Relaxed crystal structures

Ir6ZnGa5 (Immm), relaxed in r2SCAN:
{"group": "Immm", "cell": {"a": 4.266, "b": 6.04, "c": 12.8}, "sites": [["Ir", "4g", 0, 0.2543, 0], ["Ir", "8l", 0, 0.248, 0.3316], ["Zn", "2b", 0, 0.5, 0.5], ["Ga", "2c", 0.5, 0.5, 0], ["Ga", "4i", 0, 0, 0.1632], ["Ga", "4j", 0.5, 0, 0.3329]]}

Ir6ZnAl5 (Immm), relaxed in r2SCAN:
{"group": "Immm", "cell": {"a": 4.231, "b": 5.986, "c": 12.694}, "sites": [["Ir", "4g", 0, 0.2536, 0], ["Ir", "8l", 0, 0.2483, 0.3318], ["Zn", "2b", 0, 0.5, 0.5], ["Al", "2c", 0.5, 0.5, 0], ["Al", "4i", 0, 0, 0.1655], ["Al", "4j", 0.5, 0, 0.3334]]}

Mg5IrPt5Zn (Imm2), relaxed in r2SCAN:
{"group": "Imm2", "cell": {"a": 4.169, "b": 12.539, "c": 6.928}, "sites": [["Zn", "2a", 0, 0, 0], ["Mg", "2a", 0, 0, 0.5083], ["Mg", "4d", 0, 0.3361, 0.0072], ["Mg", "4d", 0, 0.3334, 0.5038], ["Ir", "2b", 0, 0.5, 0.2637], ["Pt", "2b", 0, 0.5, 0.748], ["Pt", "4d", 0, 0.165, 0.2518], ["Pt", "4d", 0, 0.1662, 0.7583]]}

MgIr5PtZnGa4 (Imm2), relaxed in r2SCAN:
{"group": "Imm2", "cell": {"a": 4.278, "b": 12.867, "c": 6.076}, "sites": [["Zn", "2a", 0, 0, 0], ["Mg", "2a", 0, 0, 0.5063], ["Ga", "4d", 0, 0.338, 0.006], ["Ga", "4d", 0, 0.3331, 0.5016], ["Ir", "2b", 0, 0.5, 0.2613], ["Pt", "2b", 0, 0.5, 0.7484], ["Ir", "4d", 0, 0.1705, 0.2499], ["Ir", "4d", 0, 0.1711, 0.7562]]}

Ir4Be3Zn (P4/mmm), relaxed in r2SCAN:
{"group": "P4/mmm", "cell": {"a": 2.811, "c": 11.647}, "sites": [["Zn", "1a", 0, 0, 0], ["Ir", "2h", 0.5, 0.5, 0.1473], ["Be", "2g", 0, 0, 0.2636], ["Ir", "2h", 0.5, 0.5, 0.3828], ["Be", "1b", 0, 0, 0.5]]}

Ru3IrZnGa3 (R-3m), relaxed in r2SCAN:
{"group": "R-3m", "cell": {"a": 8.497, "c": 5.189}, "sites": [["Zn", "3a", 0, 0, 0], ["Ir", "3b", 0, 0, 0.5], ["Ga", "9e", 0.5, 0, 0], ["Ru", "9d", 0.5, 0, 0.5]]}

Rh6ZnAl5 (Immm), relaxed in r2SCAN:
{"group": "Immm", "cell": {"a": 4.209, "b": 5.955, "c": 12.626}, "sites": [["Rh", "4g", 0, 0.2533, 0], ["Rh", "8l", 0, 0.2484, 0.3319], ["Zn", "2b", 0, 0.5, 0.5], ["Al", "2c", 0.5, 0.5, 0], ["Al", "4i", 0, 0, 0.1657], ["Al", "4j", 0.5, 0, 0.3334]]}

Ir6ZnGa4Al (Immm), relaxed in r2SCAN:
{"group": "Immm", "cell": {"a": 4.256, "b": 6.031, "c": 12.778}, "sites": [["Ir", "4g", 0, 0.2544, 0], ["Ir", "8l", 0, 0.2477, 0.3319], ["Zn", "2b", 0, 0.5, 0.5], ["Al", "2c", 0.5, 0.5, 0], ["Ga", "4i", 0, 0, 0.1635], ["Ga", "4j", 0.5, 0, 0.3343]]}

Ir6ZnGa2Al3 (Immm), relaxed in r2SCAN:
{"group": "Immm", "cell": {"a": 4.246, "b": 6.004, "c": 12.737}, "sites": [["Ir", "4g", 0, 0.253, 0], ["Ir", "8l", 0, 0.2485, 0.332], ["Zn", "2b", 0, 0.5, 0.5], ["Al", "2c", 0.5, 0.5, 0], ["Al", "4i", 0, 0, 0.1643], ["Ga", "4j", 0.5, 0, 0.3333]]}

Ir5PtBeZnAl4 (Imm2), relaxed in r2SCAN:
{"group": "Imm2", "cell": {"a": 4.192, "b": 12.571, "c": 5.97}, "sites": [["Zn", "2a", 0, 0, 0], ["Be", "2a", 0, 0, 0.5181], ["Al", "4d", 0, 0.3305, 0.0053], ["Al", "4d", 0, 0.3337, 0.5003], ["Ir", "2b", 0, 0.5, 0.2424], ["Pt", "2b", 0, 0.5, 0.7634], ["Ir", "4d", 0, 0.1646, 0.2577], ["Ir", "4d", 0, 0.1659, 0.7481]]}

Ir6ZnAl5 (P-3m1), relaxed in r2SCAN:
{"group": "P-3m1", "cell": {"a": 4.23, "c": 10.378}, "sites": [["Zn", "1a", 0, 0, 0], ["Ir", "2d", "1/3", "2/3", 0.0872], ["Al", "2d", "1/3", "2/3", 0.8365], ["Ir", "2c", 0, 0, 0.2541], ["Al", "2d", "1/3", "2/3", 0.3331], ["Ir", "2d", "1/3", "2/3", 0.5826], ["Al", "1b", 0, 0, 0.5]]}

Ir6ZnAl5 (Cmmm), relaxed in r2SCAN:
{"group": "Cmmm", "cell": {"a": 5.985, "b": 17.956, "c": 2.992}, "sites": [["Zn", "2a", 0, 0, 0], ["Al", "2b", 0.5, 0, 0], ["Al", "4i", 0, 0.1657, 0], ["Al", "4i", 0, 0.3341, 0], ["Ir", "8q", 0.253, 0.0845, 0.5], ["Ir", "4f", 0.25, 0.25, 0.5]]}

Ir6ZnAl5 (P4/mmm), relaxed in r2SCAN:
{"group": "P4/mmm", "cell": {"a": 2.993, "c": 17.965}, "sites": [["Zn", "1a", 0, 0, 0], ["Ir", "2h", 0.5, 0.5, 0.0864], ["Al", "2g", 0, 0, 0.164], ["Ir", "2h", 0.5, 0.5, 0.2513], ["Al", "2g", 0, 0, 0.3324], ["Ir", "2h", 0.5, 0.5, 0.417], ["Al", "1b", 0, 0, 0.5]]}

Ir6ZnAl5 (Cmmm), relaxed in r2SCAN:
{"group": "Cmmm", "cell": {"a": 4.229, "b": 12.691, "c": 5.99}, "sites": [["Ir", "4k", 0, 0, 0.2536], ["Ir", "8n", 0, 0.3319, 0.2509], ["Zn", "2b", 0.5, 0, 0], ["Al", "2c", 0.5, 0, 0.5], ["Al", "4i", 0, 0.1651, 0], ["Al", "4j", 0, 0.167, 0.5]]}
